Relaxed point defects in MnWIr6 (P-6m2)

Each is one defect in a periodic cell, named by the atoms that it adds and removes. Nearby atoms may have rearranged, and its site needn't be the most stable one. Unless it was free, the lattice is the bulk crystal's, which may come from another functional.

One W vacancy (Ir48Mn8W7, net moment 0.2 μB), relaxed in r2SCAN:
63
Lattice="5.4825 0 8.7405 -5.4825 0 8.7405 -5.4825 -9.5003 0" pbc="T T T"
Ir -5.463 -7.904 2.185
Ir -4.115 -5.569 2.185
Ir -2.741 -3.155 2.185
Ir -1.383 -0.798 2.185
Ir -6.843 -8.72 4.369
Ir -4.108 -8.708 4.372
Mn -5.47 -6.351 4.361
Ir -2.741 -6.338 4.371
Ir -4.096 -3.963 4.37
Ir -1.386 -3.963 4.37
Mn -2.741 -1.579 4.377
Ir -0.004 -1.569 4.367
W -2.741 -7.915 6.508
Ir 1.378 -0.797 6.549
W -8.224 -7.915 6.603
Ir -5.482 -7.901 6.555
Ir -6.838 -5.548 6.557
Ir -4.127 -5.548 6.554
Ir -1.356 -5.548 6.554
W -5.482 -3.164 6.555
Ir -2.741 -3.151 6.559
W 0 -3.164 6.555
Ir -4.105 -0.797 6.562
Ir -1.378 -0.797 6.562
Ir -9.591 -8.708 8.739
Ir -6.857 -8.708 8.739
Ir -4.122 -8.72 8.742
Ir -1.361 -8.72 8.742
Ir -8.224 -6.338 8.74
Ir -2.741 -6.326 8.74
Ir -6.869 -3.963 8.741
Ir -4.105 -3.963 8.743
Ir -1.378 -3.963 8.743
Ir 1.386 -3.963 8.741
Ir -5.487 -1.569 8.744
Ir 0.004 -1.569 8.744
Mn 2.741 -1.579 8.734
Mn -5.495 -6.351 8.75
Mn 0.013 -6.351 8.75
Mn -2.741 -1.569 8.754
Ir -5.502 -7.904 10.926
W -2.741 -7.915 10.926
Ir -6.85 -5.569 10.926
Ir -4.12 -5.545 10.926
Ir -1.363 -5.545 10.926
W -5.484 -3.163 10.926
Ir -2.741 -3.161 10.926
W 0.001 -3.163 10.926
Ir -4.086 -0.777 10.926
Ir -1.396 -0.777 10.926
Ir 1.383 -0.798 10.926
Ir -6.857 -8.708 13.113
Ir -4.122 -8.72 13.109
Mn -5.495 -6.351 13.101
Ir -2.741 -6.326 13.112
Ir -4.105 -3.963 13.109
Ir -1.378 -3.963 13.109
Mn -2.741 -1.569 13.097
Ir 0.004 -1.569 13.107
Ir -5.482 -7.901 15.296
Ir -4.127 -5.548 15.297
Ir -2.741 -3.151 15.292
Ir -1.378 -0.797 15.289

One Mn vacancy (Ir48Mn7W8, net moment 4.3 μB), relaxed in r2SCAN:
63
Lattice="5.4825 0 8.7405 -5.4825 0 8.7405 -5.4825 -9.5003 0" pbc="T T T"
Ir -5.482 -7.871 2.175
Ir -4.149 -5.565 2.175
Ir -2.74 -3.159 2.184
Ir -1.377 -0.795 2.183
Ir -6.838 -8.711 4.365
Ir -4.127 -8.711 4.365
Mn -5.482 -6.337 4.364
Ir -2.741 -6.319 4.37
Ir -4.102 -3.973 4.366
Ir -1.381 -3.973 4.375
Mn -2.741 -1.585 4.37
Ir 0 -1.572 4.37
W -8.231 -7.911 6.567
Ir -5.482 -7.904 6.556
W -2.734 -7.911 6.567
Ir -1.333 -5.565 6.565
Ir -6.845 -5.545 6.557
Ir -4.12 -5.545 6.557
W -5.482 -3.165 6.551
Ir -2.743 -3.159 6.556
W 0 -3.173 6.573
Ir -4.106 -0.795 6.558
Ir -1.38 -0.795 6.556
Ir 1.38 -0.795 6.556
Ir -9.62 -8.697 8.74
Ir -6.845 -8.713 8.74
Ir -4.12 -8.713 8.74
Ir -1.345 -8.697 8.74
Ir -8.242 -6.318 8.74
Mn -5.482 -6.335 8.74
Ir -2.723 -6.318 8.74
Ir -6.863 -3.967 8.74
Ir -4.102 -3.967 8.74
Ir -1.375 -3.987 8.74
Ir 1.375 -3.987 8.74
Ir -5.482 -1.574 8.74
Mn -2.745 -1.587 8.74
Ir 0 -1.574 8.74
Mn 2.745 -1.587 8.74
W -8.231 -7.911 10.914
Ir -5.482 -7.904 10.924
W -2.734 -7.911 10.914
Ir -1.333 -5.565 10.916
Ir -6.845 -5.545 10.924
Ir -4.12 -5.545 10.924
W -5.482 -3.165 10.93
Ir -2.743 -3.159 10.925
W 0 -3.173 10.908
Ir -4.106 -0.795 10.923
Ir -1.38 -0.795 10.925
Ir 1.38 -0.795 10.925
Ir -6.838 -8.711 13.115
Ir -4.127 -8.711 13.115
Mn -5.482 -6.337 13.117
Ir -2.741 -6.319 13.111
Ir -4.102 -3.973 13.115
Ir -1.381 -3.973 13.106
Mn -2.741 -1.585 13.111
Ir 0 -1.572 13.111
Ir -5.482 -7.871 15.306
Ir -4.149 -5.565 15.306
Ir -2.74 -3.159 15.297
Ir -1.377 -0.795 15.298

One Ir vacancy (Ir47Mn8W8), relaxed in r2SCAN:
63
Lattice="5.4825 0 8.7405 -5.4825 0 8.7405 -5.4825 -9.5003 0" pbc="T T T"
Ir -5.474 -7.931 2.185
Ir -4.095 -5.537 2.185
Ir -2.744 -3.15 2.185
Ir -1.382 -0.8 2.185
Mn -5.512 -6.317 4.299
Ir -6.842 -8.704 4.361
Ir -4.117 -8.714 4.369
Ir -2.732 -6.327 4.366
Ir -4.103 -3.973 4.366
Ir -1.371 -3.971 4.373
Mn -2.736 -1.589 4.374
Ir 0.003 -1.578 4.375
W -8.223 -7.909 6.546
Ir -5.477 -7.902 6.546
Ir -6.836 -5.55 6.539
Ir -4.119 -5.539 6.546
W -5.483 -3.168 6.547
W -2.741 -7.909 6.564
Ir -1.353 -5.55 6.572
Ir -2.747 -3.165 6.556
W 0 -3.168 6.564
Ir -4.098 -0.8 6.553
Ir -1.376 -0.8 6.553
Ir 1.384 -0.8 6.558
Ir -9.599 -8.714 8.742
Ir -6.838 -8.714 8.733
Ir -4.121 -8.714 8.737
Ir -1.359 -8.704 8.75
Ir -8.215 -6.327 8.745
Mn -5.475 -6.343 8.731
Ir -6.853 -3.971 8.737
Ir 1.38 -3.973 8.744
Ir -5.479 -1.578 8.736
Mn -2.734 -1.589 8.739
Ir 0.004 -1.575 8.741
Mn 2.746 -1.589 8.737
Ir -2.723 -6.312 8.766
Mn -0.03 -6.317 8.812
Ir -4.091 -3.973 8.765
Ir -1.378 -3.988 8.765
W -8.215 -7.92 10.926
Ir -5.482 -7.906 10.926
W -2.719 -7.88 10.926
Ir -4.113 -5.553 10.926
Ir -6.827 -5.542 10.926
W -5.486 -3.163 10.926
Ir -2.733 -3.16 10.926
W -0.018 -3.202 10.926
Ir -4.099 -0.811 10.926
Ir -1.377 -0.796 10.926
Ir 1.385 -0.797 10.926
Ir -6.838 -8.714 13.118
Ir -4.121 -8.714 13.114
Mn -5.475 -6.343 13.12
Ir -2.723 -6.312 13.085
Ir -4.091 -3.973 13.086
Ir -1.378 -3.988 13.086
Mn -2.734 -1.589 13.112
Ir 0.004 -1.575 13.11
Ir -5.477 -7.902 15.305
Ir -4.119 -5.539 15.305
Ir -2.747 -3.165 15.295
Ir -1.376 -0.8 15.298
